Relaxed structures from a DFT study of these cases:
- bis(ethylcyclopentadienyl)ruthenium adsorbed on a full inhibitor layer of HCOOH (bound by HCOOH + OH* → CHO2* + H2O; 1.4 per nm²) on methylated amorphous SiO2 (a model of SiOCH), with 2.8 Si-CH3 and 1.4 OH per nm²
- the reaction [CHO2]* + Ru(EtCp)2 → EtCp* + [CHO2]Ru(EtCp) (Ru(EtCp)2 = bis(ethylcyclopentadienyl)ruthenium) at a full inhibitor layer of HCOOH (bound by HCOOH + OH* → CHO2* + H2O; 1.4 per nm²) on methylated amorphous SiO2 (a model of SiOCH), with 2.8 Si-CH3 and 1.4 OH per nm²
- bis(ethylcyclopentadienyl)ruthenium adsorbed on a full inhibitor layer of HCOOH (bound by HCOOH + OH* → CHO2* + H2O; 1.4 per nm²), less one molecule per cell, on methylated amorphous SiO2 (a model of SiOCH), with 2.8 Si-CH3 and 1.4 OH per nm²
- the reaction O-H* + Ru(EtCp)2 → O-Ru(EtCp)* + EtCpH (Ru(EtCp)2 = bis(ethylcyclopentadienyl)ruthenium) at a full inhibitor layer of HCOOH (bound by HCOOH + OH* → CHO2* + H2O; 1.4 per nm²), less one molecule per cell, on methylated amorphous SiO2 (a model of SiOCH), with 2.8 Si-CH3 and 1.4 OH per nm²
- the reaction [CHO2]* + Ru(EtCp)2 → EtCp* + [CHO2]Ru(EtCp) (Ru(EtCp)2 = bis(ethylcyclopentadienyl)ruthenium) at a full inhibitor layer of HCOOH (bound by HCOOH + OH* → CHO2* + H2O; 1.4 per nm²), less one molecule per cell, on methylated amorphous SiO2 (a model of SiOCH), with 2.8 Si-CH3 and 1.4 OH per nm²

They can include metastable forms and reference structures, such as a clean host or a free molecule. Learned potentials proposed many of the starting structures, and made any amorphous part.

A slab (C19H38O57RuSi29), relaxed in r2SCAN+rVV10 with the first 34 atoms held:
144
Lattice="12.0481 0 0 -0.1842 12.0409 0 0 0 27.5" pbc="T T F"
H 6.495 8.504 6
H 1.397 2.37 6.221
H 5.891 4.253 6.189
H 11.44 11.547 6.235
O 0.269 11.591 6.618
O 0.771 2.226 6.933
O 8.161 3.645 7.092
H 10.633 4.226 7.212
Si 6.606 3.958 7.436
Si 6.571 8.685 7.449
Si 0.771 0.764 7.654
O 7.192 10.182 7.743
H 2.94 4.14 7.884
Si 9.444 3.98 8.027
O 5.941 2.668 8.148
O 7.549 7.546 8.092
O 5.076 8.57 8.086
O 2.237 0.405 8.21
O 6.488 5.182 8.481
O 9.145 0.083 8.704
O 11.695 0.874 8.784
O 9.067 5.368 8.81
O 3.884 10.753 8.875
O 9.703 2.679 8.951
Si 7.654 6.183 8.968
Si 7.948 10.878 9
Si 3.326 0.06 9.347
Si 10.2 1.178 9.301
Si 4.285 9.267 9.312
O 8.806 9.659 9.647
O 2.968 8.441 9.835
O 6.863 11.426 10.101
O 5.329 9.28 10.562
O 2.308 11.819 10.685
Si 3.015 4.299 9.331
O 3.01 5.893 9.472
O 4.472 1.164 9.662
Si 5.367 2.514 9.67
O 4.384 3.745 9.989
O 1.801 3.598 10.148
O 7.307 6.466 10.516
Si 2.85 7.025 10.584
O 6.534 2.622 10.814
O 10.33 1.088 10.902
Si 9.2 9.478 11.212
O 1.41 6.797 11.297
O 11.727 3.269 11.544
O 10.679 10.031 11.473
O 4.138 7.033 11.584
Si 1.3 3.321 11.666
O 9.02 7.967 11.721
Si 7.095 11.467 11.716
Si 10.466 2.34 11.917
O 9.039 3.156 11.864
Si 4.97 8.402 11.92
Si 7.578 2.409 12.04
Si 7.674 7.088 11.956
Si 2.008 0.299 12.13
O 7.943 0.845 12.06
O 8.183 10.355 12.099
O 1.961 1.931 12.212
O 0.319 11.831 12.34
O 6.411 7.969 12.517
O 1.694 4.576 12.642
O 5.87 11.268 12.749
Si 1.162 6.122 12.759
Si 11.446 10.591 12.774
O 3.972 9.252 12.863
O 8 5.958 13.035
O 0.283 9.342 13.272
O 2.739 11.63 13.26
O 10.759 1.806 13.403
O 11.703 6.124 13.359
O 7.082 2.75 13.544
H 9.221 3.899 13.706
O 1.938 7.168 13.751
O 10.43 11.226 13.899
Si 3.353 10.289 13.95
Si 1.138 8.474 14.351
Si 5.966 11.247 14.418
Si 10.301 0.687 14.466
O 9.187 4.267 14.599
Si 8.502 5.755 14.578
H 7.025 9.099 14.744
H 8.267 10.344 14.742
O 8.78 0.994 14.847
O 6.232 0.727 14.937
Si 7.38 1.866 14.923
Si 11.298 6.477 14.94
O 2.25 9.521 14.869
O 4.528 10.715 14.943
O 9.708 6.8 14.95
C 7.257 10.115 15.069
O 0.047 7.863 15.373
H 6.226 5.457 15.452
H 0.397 11.513 15.592
C 7.114 6.024 15.737
H 6.839 7.08 15.724
O 11.194 0.926 15.829
H 11.376 4.186 15.843
H 0.881 5.023 16.01
C 11.844 5.142 16.076
H 2.89 6.346 16.078
C 0.329 0.377 16.173
H 4.566 8.458 16.166
H 7.223 10.138 16.162
C 7.272 2.771 16.508
H 6.384 3.399 16.556
H 8.152 3.376 16.71
H 3.748 3.406 16.824
H 7.365 5.776 16.769
C 3.55 6.595 16.896
C 4.445 7.708 16.934
O 1.021 0.822 17.035
H 11.614 5.401 17.112
H 7.179 2.014 17.291
H 1.635 10.181 17.402
H 3.366 11.824 17.535
H 4.661 10.651 17.764
C 3.666 3.348 17.912
H 0.167 7.994 17.966
H 1.946 4.633 18.103
C 3.681 5.86 18.12
H 3.105 2.444 18.153
C 5.149 7.663 18.176
C 4.124 11.476 18.238
H 4.674 3.247 18.321
C 1.686 9.599 18.309
H 5.005 0.26 18.403
C 2.973 4.591 18.475
H 5.903 8.362 18.508
Ru 3.024 7.9 18.561
C 0.912 8.436 18.609
C 4.68 6.525 18.903
C 2.561 9.863 19.41
H 2.903 4.514 19.563
C 3.498 11.022 19.551
H 5.012 6.215 19.884
C 1.304 7.969 19.9
H 2.948 11.861 19.996
H 4.279 10.752 20.268
H 0.905 7.108 20.413
C 2.32 8.846 20.39
H 2.824 8.766 21.342

A slab (C19H38O57RuSi29), relaxed in r2SCAN+rVV10 with the first 34 atoms held:
144
Lattice="12.0481 0 0 -0.1842 12.0409 0 0 0 27.5" pbc="T T F"
H 6.495 8.504 6
H 1.397 2.37 6.221
H 5.891 4.253 6.189
H 11.44 11.547 6.235
O 0.269 11.591 6.618
O 0.771 2.226 6.933
O 8.161 3.645 7.092
H 10.633 4.226 7.212
Si 6.606 3.958 7.436
Si 6.571 8.685 7.449
Si 0.771 0.764 7.654
O 7.192 10.182 7.743
H 2.94 4.14 7.884
Si 9.444 3.98 8.027
O 5.941 2.668 8.148
O 7.549 7.546 8.092
O 5.076 8.57 8.086
O 2.237 0.405 8.21
O 6.488 5.182 8.481
O 9.145 0.083 8.704
O 11.695 0.874 8.784
O 9.067 5.368 8.81
O 3.884 10.753 8.875
O 9.703 2.679 8.951
Si 7.654 6.183 8.968
Si 7.948 10.878 9
Si 3.326 0.06 9.347
Si 10.2 1.178 9.301
Si 4.285 9.267 9.312
O 8.806 9.659 9.647
O 2.968 8.441 9.835
O 6.863 11.426 10.101
O 5.329 9.28 10.562
O 2.308 11.819 10.685
Si 3.014 4.297 9.331
O 3.008 5.892 9.465
O 4.475 1.163 9.66
Si 5.365 2.514 9.668
O 4.383 3.746 9.99
O 1.801 3.595 10.15
O 7.309 6.458 10.517
Si 2.85 7.022 10.578
O 6.539 2.627 10.803
O 10.326 1.093 10.905
Si 9.196 9.48 11.216
O 1.409 6.789 11.29
O 10.668 10.034 11.495
O 11.731 3.266 11.553
O 4.14 7.027 11.575
Si 1.307 3.311 11.669
O 9.02 7.965 11.718
Si 7.088 11.468 11.715
Si 10.471 2.339 11.925
O 9.041 3.155 11.88
Si 4.973 8.394 11.918
Si 7.575 2.411 12.033
Si 7.679 7.084 11.953
Si 2.001 0.289 12.134
O 7.938 0.847 12.058
O 8.167 10.348 12.1
O 1.965 1.924 12.215
O 0.308 11.823 12.303
O 6.413 7.957 12.516
O 1.7 4.571 12.642
O 5.86 11.279 12.746
Si 1.166 6.115 12.753
Si 11.441 10.606 12.791
O 3.992 9.23 12.884
O 8.014 5.957 13.035
O 2.757 11.594 13.22
O 0.259 9.346 13.298
O 10.761 1.818 13.422
O 11.706 6.108 13.36
O 7.055 2.758 13.53
H 9.212 3.885 13.72
O 1.934 7.168 13.739
O 10.409 11.24 13.906
Si 3.349 10.277 13.951
Si 1.135 8.473 14.347
Si 5.946 11.255 14.412
Si 10.269 0.694 14.463
O 9.174 4.258 14.611
Si 8.509 5.755 14.576
H 7.016 9.116 14.734
O 8.738 1 14.813
H 8.254 10.363 14.753
O 6.197 0.736 14.94
Si 7.346 1.874 14.905
Si 11.313 6.46 14.94
O 2.262 9.493 14.873
O 4.516 10.722 14.948
O 9.723 6.783 14.966
C 7.241 10.13 15.069
O 1.064 0.398 15.238
H 6.224 5.486 15.433
O 0.07 7.834 15.386
C 7.113 6.044 15.728
H 6.857 7.105 15.706
H 11.405 4.16 15.804
O 11.037 0.925 15.926
H 0.896 5.018 16.037
C 0.303 0.747 16.099
C 11.856 5.115 16.073
H 4.677 8.29 16.123
H 7.193 10.147 16.162
C 7.232 2.776 16.495
H 6.325 3.378 16.55
H 8.094 3.406 16.692
H 7.355 5.794 16.761
H 2.322 11.23 16.897
H 2.267 7.438 16.985
H 0.599 0.956 17.136
H 11.582 5.351 17.104
C 4.437 7.98 17.128
H 0.113 10.318 17.148
H 7.167 2.016 17.279
H 4.869 11.785 17.478
C 3.159 7.541 17.586
H 0.499 8.789 17.903
C 2.76 11.175 17.881
C 0.01 9.747 18.073
C 5.328 7.964 18.245
H 6.371 8.245 18.231
H 10.994 9.572 18.236
C 4.124 11.464 18.19
Ru 3.712 9.369 18.64
C 3.244 7.254 18.986
C 2.096 10.777 19.089
C 0.64 10.468 19.258
H 1.184 7.006 19.4
C 4.594 7.519 19.388
H 0.101 11.408 19.444
C 4.317 11.242 19.586
H 2.162 5.592 19.732
C 2.141 6.686 19.823
C 3.069 10.821 20.138
H 5.242 11.366 20.129
H 0.513 9.868 20.164
H 4.992 7.407 20.385
H 2.883 10.581 21.175
C 2.21 7.069 21.295
H 2.204 8.154 21.406
H 1.364 6.656 21.846
H 3.122 6.692 21.761

A slab (C19H38O57RuSi29), relaxed in r2SCAN+rVV10 with the first 34 atoms held:
144
Lattice="12.0481 0 0 -0.1842 12.0409 0 0 0 27.5" pbc="T T F"
H 6.495 8.504 6
H 1.397 2.37 6.221
H 5.891 4.253 6.189
H 11.44 11.547 6.235
O 0.269 11.591 6.618
O 0.771 2.226 6.933
O 8.161 3.645 7.092
H 10.633 4.226 7.212
Si 6.606 3.958 7.436
Si 6.571 8.685 7.449
Si 0.771 0.764 7.654
O 7.192 10.182 7.743
H 2.94 4.14 7.884
Si 9.444 3.98 8.027
O 5.941 2.668 8.148
O 7.549 7.546 8.092
O 5.076 8.57 8.086
O 2.237 0.405 8.21
O 6.488 5.182 8.481
O 9.145 0.083 8.704
O 11.695 0.874 8.784
O 9.067 5.368 8.81
O 3.884 10.753 8.875
O 9.703 2.679 8.951
Si 7.654 6.183 8.968
Si 7.948 10.878 9
Si 3.326 0.06 9.347
Si 10.2 1.178 9.301
Si 4.285 9.267 9.312
O 8.806 9.659 9.647
O 2.968 8.441 9.835
O 6.863 11.426 10.101
O 5.329 9.28 10.562
O 2.308 11.819 10.685
Si 3.015 4.296 9.331
O 3.015 5.891 9.465
O 4.476 1.162 9.66
Si 5.366 2.513 9.668
O 4.383 3.743 9.991
O 1.801 3.597 10.152
O 7.309 6.458 10.518
Si 2.854 7.022 10.577
O 6.542 2.628 10.802
O 10.327 1.091 10.906
Si 9.199 9.479 11.214
O 1.413 6.789 11.287
O 10.674 10.026 11.49
O 11.731 3.263 11.556
O 4.14 7.03 11.578
Si 1.305 3.311 11.67
O 9.019 7.964 11.718
Si 7.09 11.466 11.715
Si 10.473 2.334 11.931
O 9.044 3.151 11.887
Si 4.973 8.398 11.919
Si 7.576 2.41 12.033
Si 7.677 7.086 11.954
Si 2.002 0.288 12.134
O 7.938 0.846 12.058
O 8.171 10.349 12.099
O 1.962 1.923 12.215
O 0.311 11.816 12.309
O 6.414 7.962 12.516
O 1.696 4.57 12.644
Si 1.164 6.115 12.747
O 5.862 11.277 12.747
Si 11.443 10.597 12.789
O 3.994 9.236 12.884
O 8.005 5.961 13.04
O 2.762 11.601 13.221
O 11.701 6.121 13.344
O 0.259 9.336 13.3
O 10.771 1.808 13.427
O 7.056 2.76 13.529
H 9.199 3.892 13.717
O 1.935 7.159 13.742
O 10.4 11.229 13.893
Si 3.347 10.28 13.951
Si 1.138 8.466 14.35
Si 5.946 11.258 14.412
Si 10.272 0.681 14.463
O 9.165 4.26 14.61
Si 8.503 5.758 14.581
H 7.014 9.117 14.729
H 8.252 10.363 14.74
O 8.743 1.004 14.811
O 6.201 0.739 14.935
Si 7.351 1.875 14.903
Si 11.31 6.457 14.928
O 2.265 9.489 14.869
O 9.722 6.785 14.963
O 4.514 10.727 14.951
C 7.242 10.13 15.064
O 1.057 0.237 15.302
O 0.072 7.825 15.388
H 6.221 5.503 15.458
H 11.457 4.12 15.648
C 7.12 6.05 15.746
H 6.871 7.112 15.743
O 11.038 0.87 15.93
C 11.844 5.07 16.017
C 0.281 0.589 16.148
H 0.888 5.017 16.051
H 4.685 8.495 16.055
H 7.205 10.145 16.157
H 2.664 6.739 16.377
C 7.236 2.779 16.492
H 6.339 3.396 16.538
H 8.106 3.396 16.693
H 7.374 5.785 16.774
H 11.487 5.214 17.038
C 4.46 7.945 16.955
C 3.38 7.028 17.133
H 2.799 11.259 17.136
H 0.54 0.721 17.206
H 7.153 2.021 17.276
H 0.661 9.626 17.252
H 3.051 3.93 17.611
C 2.46 10.724 18.01
H 0.058 7.201 18.145
C 1.326 9.856 18.071
C 5.173 8.028 18.189
H 10.835 8.411 18.231
H 6.043 8.637 18.381
C 3.412 6.54 18.481
Ru 3.13 8.711 18.493
C 3.049 4.07 18.694
H 1.519 5.591 18.698
C 11.421 7.707 18.826
H 4.071 3.922 19.048
H 2.42 3.295 19.136
C 2.544 5.469 19.058
C 4.529 7.162 19.127
H 10.734 6.971 19.247
C 3.071 10.731 19.301
C 1.229 9.318 19.396
H 3.951 11.289 19.582
C 0.154 8.419 19.923
H 2.509 5.581 20.145
H 4.828 6.999 20.152
C 2.318 9.864 20.151
H 11.512 9.009 20.538
H 0.608 7.685 20.596
H 2.525 9.657 21.191

A slab (C5H20O57Si29), relaxed in r2SCAN+rVV10 with the first 34 atoms held:
111
Lattice="12.0481 0 0 -0.1842 12.0409 0 0 0 25" pbc="T T F"
H 6.495 8.504 6
H 1.397 2.37 6.221
H 5.891 4.253 6.189
H 11.44 11.547 6.235
O 0.269 11.591 6.618
O 0.771 2.226 6.933
O 8.161 3.645 7.092
H 10.633 4.226 7.212
Si 6.606 3.958 7.436
Si 6.571 8.685 7.449
Si 0.771 0.764 7.654
O 7.192 10.182 7.744
H 2.94 4.14 7.884
Si 9.444 3.98 8.027
O 5.941 2.668 8.148
O 7.549 7.546 8.092
O 5.076 8.57 8.086
O 2.237 0.405 8.21
O 6.488 5.182 8.481
O 9.145 0.083 8.704
O 11.695 0.874 8.784
O 9.067 5.368 8.81
O 3.884 10.753 8.875
O 9.703 2.679 8.951
Si 7.654 6.183 8.968
Si 7.948 10.878 9.001
Si 3.326 0.06 9.347
Si 10.2 1.178 9.301
Si 4.285 9.267 9.312
O 8.806 9.659 9.647
O 2.968 8.441 9.835
O 6.863 11.426 10.101
O 5.329 9.28 10.562
O 2.308 11.819 10.685
Si 3.014 4.296 9.331
O 3.007 5.891 9.466
O 4.475 1.164 9.66
Si 5.365 2.514 9.667
O 4.385 3.746 9.99
O 1.804 3.592 10.154
O 7.306 6.459 10.517
Si 2.851 7.022 10.578
O 6.542 2.628 10.8
O 10.324 1.091 10.906
Si 9.201 9.479 11.214
O 1.41 6.791 11.29
O 10.678 10.02 11.493
O 11.733 3.26 11.553
O 4.14 7.027 11.575
Si 1.308 3.308 11.672
O 9.017 7.965 11.717
Si 7.089 11.465 11.714
Si 10.472 2.335 11.928
O 9.043 3.153 11.884
Si 4.969 8.398 11.919
Si 7.575 2.411 12.031
Si 7.674 7.089 11.951
Si 2.006 0.284 12.138
O 7.933 0.846 12.061
O 8.176 10.352 12.097
O 1.967 1.921 12.221
O 0.31 11.821 12.302
O 6.411 7.963 12.515
O 1.693 4.571 12.645
O 5.861 11.268 12.743
Si 1.16 6.117 12.752
Si 11.447 10.601 12.788
O 3.985 9.231 12.882
O 8.002 5.961 13.035
O 2.758 11.588 13.228
O 0.274 9.351 13.304
O 10.767 1.813 13.425
O 11.697 6.119 13.351
O 7.053 2.762 13.527
H 9.194 3.891 13.727
O 1.929 7.161 13.745
O 10.402 11.234 13.89
Si 3.351 10.27 13.963
Si 1.138 8.469 14.358
Si 5.951 11.249 14.409
Si 10.267 0.685 14.457
O 9.155 4.267 14.618
Si 8.498 5.766 14.575
H 7.039 9.122 14.715
H 8.268 10.377 14.716
O 8.739 1.003 14.806
O 6.195 0.735 14.925
Si 7.344 1.87 14.897
Si 11.304 6.468 14.932
O 2.273 9.478 14.89
O 9.713 6.793 14.96
O 4.527 10.706 14.955
C 7.263 10.136 15.051
O 1.057 0.296 15.273
H 6.219 5.49 15.431
O 0.062 7.836 15.389
H 11.45 4.143 15.703
C 7.101 6.056 15.732
H 6.84 7.116 15.718
O 11.032 0.886 15.924
C 11.838 5.102 16.043
C 0.285 0.648 16.122
H 0.881 5.056 16.07
H 7.238 10.148 16.143
C 7.229 2.771 16.488
H 6.329 3.383 16.537
H 8.097 3.392 16.688
H 7.355 5.792 16.759
H 11.49 5.273 17.065
H 0.558 0.82 17.172
H 7.151 2.012 17.271

A slab (C19H38O57RuSi29), relaxed in r2SCAN+rVV10 with the first 34 atoms held:
144
Lattice="12.0481 0 0 -0.1842 12.0409 0 0 0 27.5" pbc="T T F"
H 6.495 8.504 6
H 1.397 2.37 6.221
H 5.891 4.253 6.189
H 11.44 11.547 6.235
O 0.269 11.591 6.618
O 0.771 2.226 6.933
O 8.161 3.645 7.092
H 10.633 4.226 7.212
Si 6.606 3.958 7.436
Si 6.571 8.685 7.449
Si 0.771 0.764 7.654
O 7.192 10.182 7.743
H 2.94 4.14 7.884
Si 9.444 3.98 8.027
O 5.941 2.668 8.148
O 7.549 7.546 8.092
O 5.076 8.57 8.086
O 2.237 0.405 8.21
O 6.488 5.182 8.481
O 9.145 0.083 8.704
O 11.695 0.874 8.784
O 9.067 5.368 8.81
O 3.884 10.753 8.875
O 9.703 2.679 8.951
Si 7.654 6.183 8.968
Si 7.948 10.878 9
Si 3.326 0.06 9.347
Si 10.2 1.178 9.301
Si 4.285 9.267 9.312
O 8.806 9.659 9.647
O 2.968 8.441 9.835
O 6.863 11.426 10.101
O 5.329 9.28 10.562
O 2.308 11.819 10.685
Si 3.03 4.287 9.321
O 3.056 5.883 9.45
O 4.474 1.159 9.662
Si 5.367 2.509 9.66
O 4.387 3.736 9.997
O 1.814 3.558 10.113
O 7.327 6.36 10.557
Si 2.868 7.014 10.554
O 6.554 2.63 10.761
O 10.365 1.107 10.902
O 1.409 6.759 11.217
Si 9.176 9.458 11.209
O 10.659 9.978 11.513
Si 1.332 3.293 11.638
O 11.762 3.292 11.551
O 4.126 7.043 11.589
O 9 7.928 11.62
O 9.065 3.2 11.732
Si 7.1 11.496 11.726
Si 10.472 2.391 11.892
Si 4.987 8.397 11.922
O 7.963 0.88 12.019
Si 7.629 2.459 11.956
Si 7.702 7.024 11.992
Si 1.959 0.263 12.118
O 8.156 10.344 12.098
O 1.942 1.893 12.212
O 0.276 11.783 12.316
O 6.42 7.933 12.5
O 1.812 4.549 12.578
Si 1.215 6.071 12.673
Si 11.401 10.568 12.811
O 5.901 11.345 12.814
O 4.047 9.253 12.926
O 8.09 6.089 13.243
O 2.655 11.554 13.243
O 11.766 5.981 13.277
O 10.718 1.862 13.398
O 7.125 2.856 13.438
O 0.195 9.322 13.4
O 1.951 7.154 13.652
H 10.071 8.244 13.821
O 10.375 11.258 13.885
H 8.518 9.023 14.034
Si 3.307 10.258 13.964
Si 10.221 0.715 14.405
Si 1.103 8.372 14.358
H 5.311 6.985 14.48
C 9.221 8.342 14.497
Si 5.857 11.435 14.479
O 8.681 0.991 14.741
Si 7.365 1.985 14.81
Si 8.575 6.623 14.768
O 6.11 0.957 14.915
Si 11.54 6.068 14.922
O 2.238 9.42 14.878
O 4.404 10.876 14.957
O 9.977 5.823 15.189
H 6.845 9.356 15.323
H 8.084 10.627 15.304
C 4.785 6.855 15.413
O 0.093 7.576 15.361
H 9.591 8.799 15.415
H 0.16 3.78 15.49
H 4.562 4.622 15.498
C 7.031 10.423 15.454
H 1.536 4.889 15.641
O 11.155 1.002 15.767
C 0.463 4.779 15.812
O 7.506 6.357 15.88
C 4.45 5.582 15.979
H 8.444 3.679 16.17
H 4.607 8.936 16.19
C 7.543 3.068 16.259
C 4.463 7.876 16.325
H 6.714 3.766 16.374
H 6.798 10.663 16.497
C 10.985 0.307 16.893
H 0.286 4.855 16.888
H 8.536 8.729 17.109
O 9.983 11.481 17.051
H 7.625 2.453 17.158
C 3.905 5.836 17.272
Ru 5.943 6.497 17.279
C 3.922 7.257 17.505
H 8.907 5.791 17.607
H 1.656 8.841 17.561
H 11.694 0.635 17.666
H 3.526 5.09 17.957
H 10.543 7.656 18.088
C 8.592 8.605 18.193
H 1.286 7.279 18.28
H 10.591 9.405 18.3
C 1.818 8.219 18.442
C 8.371 5.996 18.533
C 7.804 7.401 18.572
C 10.064 8.498 18.592
H 8.14 9.503 18.624
H 7.039 4.139 18.658
C 7.088 5.217 18.663
C 3.313 7.974 18.664
H 3.823 8.931 18.806
C 6.579 7.384 19.234
C 6.129 6.023 19.333
H 1.373 8.72 19.303
H 9.065 5.836 19.377
H 3.46 7.393 19.58
H 6.041 8.256 19.581
H 10.179 8.358 19.67
H 5.254 5.685 19.869

A slab (C12H28O57RuSi29), relaxed in r2SCAN+rVV10 with the first 34 atoms held:
127
Lattice="12.0481 0 0 -0.1842 12.0409 0 0 0 27.5" pbc="T T F"
H 6.495 8.504 6
H 1.397 2.37 6.221
H 5.891 4.253 6.189
H 11.44 11.547 6.235
O 0.269 11.591 6.618
O 0.771 2.226 6.933
O 8.161 3.645 7.092
H 10.633 4.226 7.212
Si 6.606 3.958 7.436
Si 6.571 8.685 7.449
Si 0.771 0.764 7.654
O 7.192 10.182 7.743
H 2.94 4.14 7.884
Si 9.444 3.98 8.027
O 5.941 2.668 8.148
O 7.549 7.546 8.092
O 5.076 8.57 8.086
O 2.237 0.405 8.21
O 6.488 5.182 8.481
O 9.145 0.083 8.704
O 11.695 0.874 8.784
O 9.067 5.368 8.81
O 3.884 10.753 8.875
O 9.703 2.679 8.951
Si 7.654 6.183 8.968
Si 7.948 10.878 9
Si 3.326 0.06 9.347
Si 10.2 1.178 9.301
Si 4.285 9.267 9.312
O 8.806 9.659 9.647
O 2.968 8.441 9.835
O 6.863 11.426 10.101
O 5.329 9.28 10.562
O 2.308 11.819 10.685
Si 3.032 4.282 9.319
O 3.072 5.879 9.437
O 4.475 1.159 9.663
Si 5.369 2.509 9.663
O 4.389 3.736 10.003
O 1.818 3.545 10.102
O 7.32 6.385 10.54
Si 2.866 7.009 10.538
O 6.542 2.635 10.782
O 10.351 1.097 10.904
O 1.393 6.746 11.164
Si 9.179 9.472 11.211
O 11.764 3.265 11.536
O 10.658 10.003 11.512
Si 1.333 3.282 11.628
O 4.123 7.038 11.578
O 9.013 7.945 11.644
O 9.063 3.199 11.715
Si 7.091 11.495 11.733
Si 10.465 2.384 11.89
Si 4.993 8.387 11.921
O 7.941 0.884 12.045
Si 7.631 2.467 11.968
Si 7.711 7.031 11.97
Si 1.961 0.257 12.123
O 8.152 10.348 12.1
O 1.96 1.891 12.214
O 0.269 11.804 12.335
O 1.793 4.556 12.547
O 6.424 7.914 12.498
Si 1.18 6.074 12.624
Si 11.373 10.601 12.824
O 5.898 11.332 12.826
O 4.059 9.233 12.937
H 4.776 4.813 12.999
O 8.128 6.017 13.139
O 11.732 5.971 13.222
O 2.648 11.525 13.239
O 10.69 1.88 13.405
O 7.16 2.892 13.46
O 0.138 9.355 13.45
O 1.898 7.181 13.585
O 10.322 11.289 13.871
C 4.466 4.851 14.034
Si 3.305 10.234 13.974
H 9.953 8.336 14.119
H 8.292 8.89 14.149
Si 1.065 8.37 14.349
Si 10.198 0.741 14.427
H 4.47 7.055 14.494
Si 5.842 11.443 14.494
H 4.193 2.681 14.552
Si 8.548 6.467 14.694
C 9.008 8.254 14.656
O 8.668 1.048 14.796
Si 7.332 2.012 14.835
C 4.321 6.04 14.826
O 6.078 0.984 14.887
C 4.154 3.717 14.857
Si 11.531 6.025 14.874
O 2.238 9.378 14.872
O 4.393 10.869 14.963
O 9.971 5.751 15.129
O 0.068 7.533 15.332
H 8.073 10.635 15.323
H 0.086 3.732 15.444
H 1.514 4.773 15.487
H 6.776 9.438 15.513
C 7.018 10.5 15.525
Ru 5.806 4.839 15.627
C 0.452 4.722 15.728
O 7.431 5.976 15.702
H 9.171 8.645 15.662
O 11.165 0.997 15.766
C 3.843 4.196 16.157
C 3.956 5.635 16.162
H 8.268 3.781 16.324
C 7.487 3.02 16.372
H 4.334 8.437 16.48
H 6.832 10.858 16.544
H 6.528 3.445 16.788
H 0.349 4.824 16.811
C 11.036 0.24 16.866
H 3.6 3.588 17.017
O 10.036 11.414 17.005
H 7.752 2.315 17.167
C 3.706 6.534 17.326
H 2.643 6.814 17.319
H 5.628 7.529 17.273
C 4.57 7.792 17.328
H 11.779 0.526 17.623
H 3.865 5.963 18.246
H 4.399 8.373 18.234

A slab (C5H20O57Si29), relaxed in r2SCAN+rVV10 with the first 34 atoms held:
111
Lattice="12.0481 0 0 -0.1842 12.0409 0 0 0 25" pbc="T T F"
H 6.495 8.504 6
H 1.397 2.37 6.221
H 5.891 4.253 6.189
H 11.44 11.547 6.235
O 0.269 11.591 6.618
O 0.771 2.226 6.933
O 8.161 3.645 7.092
H 10.633 4.226 7.212
Si 6.606 3.958 7.436
Si 6.571 8.685 7.449
Si 0.771 0.764 7.654
O 7.192 10.182 7.744
H 2.94 4.14 7.884
Si 9.444 3.98 8.027
O 5.941 2.668 8.148
O 7.549 7.546 8.092
O 5.076 8.57 8.086
O 2.237 0.405 8.21
O 6.488 5.182 8.481
O 9.145 0.083 8.704
O 11.695 0.874 8.784
O 9.067 5.368 8.81
O 3.884 10.753 8.875
O 9.703 2.679 8.951
Si 7.654 6.183 8.968
Si 7.948 10.878 9.001
Si 3.326 0.06 9.347
Si 10.2 1.178 9.301
Si 4.285 9.267 9.312
O 8.806 9.659 9.647
O 2.968 8.441 9.835
O 6.863 11.426 10.101
O 5.329 9.28 10.562
O 2.308 11.819 10.685
Si 3.018 4.299 9.331
O 3.008 5.893 9.472
O 4.471 1.165 9.662
Si 5.367 2.514 9.67
O 4.388 3.748 9.989
O 1.808 3.59 10.149
O 7.307 6.463 10.516
Si 2.848 7.025 10.584
O 6.536 2.622 10.812
O 10.33 1.091 10.903
Si 9.203 9.479 11.212
O 1.407 6.791 11.296
O 11.729 3.271 11.538
O 10.682 10.029 11.477
O 4.135 7.034 11.583
Si 1.303 3.319 11.665
O 9.019 7.967 11.718
Si 7.094 11.466 11.715
Si 10.468 2.345 11.915
O 9.039 3.158 11.867
Si 4.967 8.404 11.92
Si 7.578 2.408 12.039
Si 7.673 7.092 11.954
Si 2.009 0.291 12.134
O 7.943 0.845 12.061
O 8.181 10.353 12.096
O 1.956 1.926 12.221
O 0.319 11.827 12.345
O 6.408 7.969 12.515
O 1.693 4.573 12.644
O 5.867 11.267 12.744
Si 1.161 6.121 12.762
Si 11.439 10.594 12.784
O 3.971 9.254 12.863
O 7.999 5.966 13.038
O 0.268 9.344 13.292
O 2.741 11.622 13.264
O 10.77 1.82 13.405
O 11.705 6.114 13.371
O 7.079 2.752 13.542
H 9.198 3.902 13.72
O 1.936 7.172 13.745
O 10.405 11.238 13.883
Si 3.355 10.281 13.962
Si 1.136 8.474 14.358
Si 5.968 11.242 14.413
Si 10.301 0.696 14.463
O 9.168 4.276 14.611
Si 8.501 5.772 14.58
H 7.058 9.109 14.704
H 8.28 10.371 14.728
O 8.778 1.005 14.842
O 6.23 0.724 14.929
Si 7.374 1.865 14.919
O 2.26 9.505 14.879
O 4.535 10.709 14.948
H 0.833 1.698 14.978
Si 11.303 6.474 14.952
O 9.712 6.805 14.955
C 7.273 10.121 15.05
H 6.233 5.456 15.443
O 0.064 7.847 15.39
C 7.103 6.045 15.736
H 6.818 7.098 15.713
O 11.193 0.886 15.832
H 11.341 4.183 15.83
C 0.393 1.398 15.946
H 0.857 4.993 16.049
C 11.821 5.126 16.087
H 7.239 10.124 16.142
C 7.247 2.765 16.506
H 6.325 3.343 16.566
H 8.095 3.416 16.698
H 7.363 5.797 16.765
O 0.945 1.518 16.993
H 11.563 5.373 17.119
H 7.207 2.006 17.291
